Relaxed surfaces of ZnCO3 (R-3c)

Miller indices refer to the conventional cell with roughly a = 4.7 Å, c = 14.8 Å. A slab's termination, or an adsorbate's site, needn't be the most stable one. Unless it was free, the lattice is the bulk crystal's, which may come from another functional.

A (10-14) slab (8 C, 24 O and 8 Zn atoms), relaxed in r2SCAN+rVV10:
40
Lattice="4.6402 0 0 0 7.2934 0 0 0 23.629" pbc="T T F"
O 0.726 1.614 6.986
O 3.914 5.261 6.986
C 0.065 2.456 7.647
O 3.406 2.475 7.606
O 1.234 6.122 7.606
C 4.575 6.103 7.647
Zn 2.276 0.672 7.832
Zn 2.364 4.319 7.832
O 0.668 3.335 8.417
O 3.972 6.981 8.417
O 1.657 0.988 9.748
O 2.983 4.635 9.748
O 3.6 1.813 10.439
Zn 0.03 3.616 10.408
O 1.04 5.46 10.439
Zn 4.611 7.262 10.408
C 2.316 1.82 10.477
C 2.324 5.466 10.477
O 1.689 2.65 11.223
O 2.952 6.297 11.223
O 0.632 0.302 12.406
O 4.009 3.949 12.406
C 0.004 1.132 13.152
O 3.36 1.139 13.19
Zn 2.35 2.983 13.221
O 1.28 4.786 13.19
C 4.636 4.779 13.152
Zn 2.29 6.63 13.221
O 0.663 1.964 13.881
O 3.977 5.61 13.881
O 2.988 3.264 15.212
O 1.652 6.911 15.212
Zn 0.044 2.28 15.797
Zn 4.596 5.927 15.797
C 2.255 0.496 15.982
O 3.554 0.477 16.023
O 1.086 4.124 16.023
C 2.385 4.143 15.982
O 1.594 1.338 16.643
O 3.046 4.985 16.643

A (10-17) slab (24 C, 72 O and 24 Zn atoms), relaxed in r2SCAN+rVV10:
120
Lattice="9.2803 0 0 -2.3201 10.602 0 0 0 25.2941" pbc="T T F"
O 3.883 4.029 7.021
O -0.788 4.089 7.033
O 5.913 4.857 7.212
C 4.587 4.981 7.429
O 1.241 4.91 7.475
C -0.005 4.987 7.463
Zn 6.892 6.372 7.699
O 0.741 0.568 7.938
O 5.356 0.64 7.906
O -0.537 6.14 7.929
O 4.181 6.037 7.996
Zn 7.026 3.286 8.088
Zn 2.351 3.412 8.089
O 8.042 1.515 8.317
C 0.069 1.533 8.39
O 3.396 1.602 8.352
C 4.696 1.599 8.382
O 6.233 7.869 8.681
O 0.64 2.559 8.942
O 5.304 2.617 8.937
O 1.683 7.769 8.88
Zn 0.005 10.578 9.014
Zn 4.572 10.555 9.009
O -1.053 8.735 9.223
C 2.3 8.759 9.321
O 3.605 8.786 9.298
C 6.955 8.791 9.253
Zn 0.095 6.961 9.746
Zn 4.509 6.982 9.732
O 7.636 4.221 9.838
O 6.325 9.742 9.835
O 1.681 9.789 9.838
O 2.983 4.205 9.875
O 1.049 5.194 10.326
C 2.331 5.204 10.346
O 5.705 5.227 10.279
C 6.986 5.228 10.312
O 1.669 0.711 10.791
O 6.298 0.721 10.789
Zn 0.032 3.433 10.764
Zn 4.67 3.456 10.771
O 2.961 6.205 10.846
O 7.624 6.249 10.762
O 8.24 1.694 11.24
C 2.322 1.704 11.284
O 3.604 1.7 11.258
C 6.957 1.711 11.276
O 5.265 7.785 11.597
O 0.646 7.782 11.651
Zn 2.289 10.502 11.703
Zn 6.938 10.509 11.71
O 1.683 2.694 11.789
O 6.329 2.708 11.78
O -1.288 8.769 12.136
C 4.629 8.754 12.147
C 0 8.762 12.164
O 3.341 8.752 12.174
O -0.633 4.294 12.59
O 4.011 4.299 12.621
Zn 6.96 7.028 12.615
Zn 2.32 7.009 12.68
O 0.633 9.742 12.704
O 5.269 9.738 12.673
C 0 5.275 13.13
C 4.652 5.282 13.147
O 5.94 5.284 13.12
O 1.288 5.267 13.158
O 0.638 0.741 13.505
O 5.271 0.726 13.514
Zn 2.342 3.528 13.584
Zn 6.991 3.534 13.592
O -0.646 6.254 13.643
O 4.016 6.251 13.697
C -0.002 1.73 14.01
C 4.643 1.724 14.018
O 7.997 1.734 14.036
O 3.36 1.741 14.054
O 6.319 7.832 14.449
Zn 2.288 0.002 14.53
O 0.651 2.723 14.503
O 5.302 2.713 14.505
O 1.657 7.788 14.532
Zn 4.611 10.58 14.523
C 6.949 8.833 14.948
O -1.049 8.843 14.968
C 2.294 8.808 14.982
O 3.576 8.809 15.015
O 6.297 9.832 15.419
O 7.6 4.248 15.456
O 2.955 4.294 15.459
Zn -0.095 7.075 15.548
O 1.644 9.815 15.456
Zn 4.771 7.054 15.562
C 2.325 5.245 16.042
O 5.675 5.25 15.996
C 6.98 5.278 15.973
O 1.053 5.301 16.071
Zn -0.005 3.459 16.28
Zn 4.708 3.481 16.285
O 6.297 0.817 16.357
O 1.68 0.875 16.352
O 7.597 6.267 16.414
O 3.048 6.168 16.613
C 6.905 1.835 16.913
O 8.204 1.832 16.942
C 2.251 1.901 16.904
O 3.559 1.92 16.977
Zn 9.25 0.023 17.205
Zn 4.575 0.149 17.206
O 5.099 8 17.298
O 6.244 2.795 17.388
O 1.579 2.866 17.356
O 0.537 7.896 17.365
Zn 2.388 7.664 17.595
C 0.005 9.049 17.831
O -1.241 9.126 17.819
C 4.693 9.055 17.865
O 3.368 9.179 18.082
O 0.788 9.948 18.261
O 5.397 10.007 18.273
